Relaxed structures: In0.625Al0.3125Ga0.0625As/In0.3125Ga0.6875As0.25P0.75 on In0.375Al0.625As(001)

Each layer is strained to the substrate's lattice, and an alloy is one quasirandom cell.

Bulk In0.625Al0.3125Ga0.0625As, strained in its (001) plane (In0.625Al0.3125Ga0.0625As), relaxed in r2SCAN+rVV10:
{"group": "Pm", "cell": {"a": 8.235, "b": 8.235, "c": 12.06, "beta": 90.0}, "sites": [["Al", "1a", 0.2529, 0, 0.8178], ["Al", "1a", 0.7456, 0, 0.308], ["Al", "1b", 0.7464, 0.5, 0.8162], ["Al", "2c", 0.5041, 0.2459, 0.0579], ["As", "1a", 0.499, 0, 0.7024], ["As", "1a", 0.5141, 0, 0.1776], ["As", "1a", 0.9876, 0, 0.1929], ["As", "1a", 0.9995, 0, 0.7064], ["As", "1b", 0.0009, 0.5, 0.1832], ["As", "1b", 0.5011, 0.5, 0.1678], ["As", "1b", 0.5134, 0.5, 0.6931], ["As", "1b", 0.9868, 0.5, 0.6972], ["As", "2c", 0.2509, 0.2501, 0.4398], ["As", "2c", 0.2618, 0.2367, 0.9397], ["As", "2c", 0.738, 0.2503, 0.9306], ["As", "2c", 0.7484, 0.2368, 0.4299], ["Ga", "1a", 0.7456, 0, 0.8172], ["In", "1a", 0.2557, 0, 0.308], ["In", "1b", 0.2533, 0.5, 0.8171], ["In", "1b", 0.2565, 0.5, 0.3079], ["In", "1b", 0.7451, 0.5, 0.3079], ["In", "2c", 0.5044, 0.2455, 0.5667], ["In", "2c", 0.9949, 0.2455, 0.5673], ["In", "2c", 0.9958, 0.2453, 0.0578]]}

Bulk In0.3125Ga0.6875As0.25P0.75, strained in its (001) plane (4 As, 11 Ga, 5 In and 12 P atoms), relaxed in r2SCAN+rVV10:
32
Lattice="8.235 0 0 0 8.235 0 0 0 10.8827" pbc="T T T"
In 8.213 8.222 0.53
Ga 8.211 4.146 0.598
Ga 4.133 8.167 0.575
Ga 4.136 4.182 0.652
P 2.046 4.13 1.882
As 2.152 8.23 1.946
P 6.182 4.223 1.967
As 6.076 8.133 2.031
In 2.096 2.108 3.439
In 6.142 2.113 3.422
Ga 6.147 6.124 3.438
In 2.082 6.132 3.452
P 8.126 6.252 4.773
P 8.227 1.973 4.857
P 4.221 6.141 4.883
P 4.129 2.086 4.968
Ga 8.168 8.207 6.147
Ga 4.144 4.13 6.224
In 8.216 4.138 6.202
Ga 4.183 8.218 6.178
P 2.163 4.137 7.54
As 2.049 8.213 7.497
P 6.186 8.228 7.528
P 6.078 4.122 7.576
Ga 2.05 2.116 8.828
Ga 6.189 2.072 8.806
Ga 6.149 6.161 8.829
Ga 2.091 6.12 8.857
P 8.219 2.18 10.087
P 8.23 6.064 10.058
As 4.139 2.064 10.194
P 4.126 6.166 10.159

A superlattice of the two layers (8 Al, 30 As, 16 Ga, 24 In and 18 P atoms), relaxed in r2SCAN:
96
Lattice="8.235 0 0 0 8.235 0 0 0 34.4173" pbc="T T T"
In 4.165 8.188 0.714
In 8.188 8.197 0.719
Al 4.16 4.146 0.79
Al 8.191 4.143 0.763
As 2.052 4.151 2.077
As 6.182 4.211 2.215
As 2.06 8.218 2.22
As 6.175 8.144 2.356
In 2.057 2.104 3.716
Al 6.179 6.144 3.74
In 6.177 2.096 3.772
In 2.056 6.143 3.766
As 4.233 6.165 5.213
As 8.119 6.167 5.217
As 0.015 2.061 5.331
As 4.101 2.062 5.33
In 4.153 4.152 6.857
In 8.199 4.151 6.857
In 4.152 8.193 6.864
In 8.2 8.194 6.865
As 2.058 4.231 8.383
As 2.057 8.127 8.421
As 6.177 0 8.53
As 6.176 4.111 8.492
In 2.055 2.081 9.865
Al 6.177 2.077 9.872
Al 2.056 6.157 9.855
Ga 6.177 6.152 9.866
As 0.003 6.093 11.235
As 4.112 6.099 11.224
As 4.227 2.137 11.331
As 8.123 2.144 11.341
Al 4.146 4.151 12.711
Al 8.2 4.15 12.738
In 4.153 8.202 12.789
In 8.197 8.203 12.791
As 2.07 4.116 14.03
As 6.157 4.247 14.141
As 2.058 0.026 14.313
As 6.175 8.132 14.428
In 6.158 2.158 15.736
In 2.077 6.097 15.733
In 2.083 2.165 15.786
Al 6.159 6.096 15.764
As 8.144 6.028 17.185
As 8.212 2.214 17.315
As 4.207 6.117 17.257
As 4.148 2.112 17.388
Ga 4.16 8.194 18.607
In 8.193 8.199 18.629
Ga 4.141 4.161 18.77
Ga 8.2 4.168 18.771
P 2.056 4.146 20.003
As 2.171 8.219 19.993
P 6.167 4.226 20.108
As 6.06 8.133 20.128
In 2.099 2.092 21.513
In 6.139 2.105 21.53
Ga 6.129 6.131 21.552
In 2.097 6.154 21.552
P 0.001 1.97 22.942
P 8.128 6.258 22.858
P 4.216 6.148 22.996
P 4.12 2.085 23.06
Ga 8.169 8.208 24.23
Ga 4.139 4.127 24.319
In 8.219 4.139 24.285
Ga 4.18 8.225 24.271
P 2.161 4.136 25.636
As 2.047 8.213 25.573
P 6.187 8.23 25.602
P 6.078 4.122 25.665
Ga 2.052 2.105 26.906
Ga 6.189 2.061 26.883
Ga 2.092 6.132 26.935
Ga 6.15 6.173 26.907
P 8.232 6.081 28.126
P 8.221 2.16 28.15
P 4.125 6.188 28.24
As 4.139 2.041 28.27
Ga 8.214 4.14 29.499
In 8.222 8.223 29.513
Ga 4.136 4.179 29.561
Ga 4.131 8.168 29.588
P 2.045 4.12 30.76
P 6.187 4.213 30.841
As 2.138 0.003 30.976
As 6.1 8.129 31.035
In 2.075 2.18 32.402
In 6.163 2.163 32.356
In 2.058 6.061 32.382
Ga 6.174 6.052 32.359
P 8.123 6.039 33.742
P 4.226 6.021 33.75
P 4.142 2.19 33.882
P 8.213 2.18 33.851
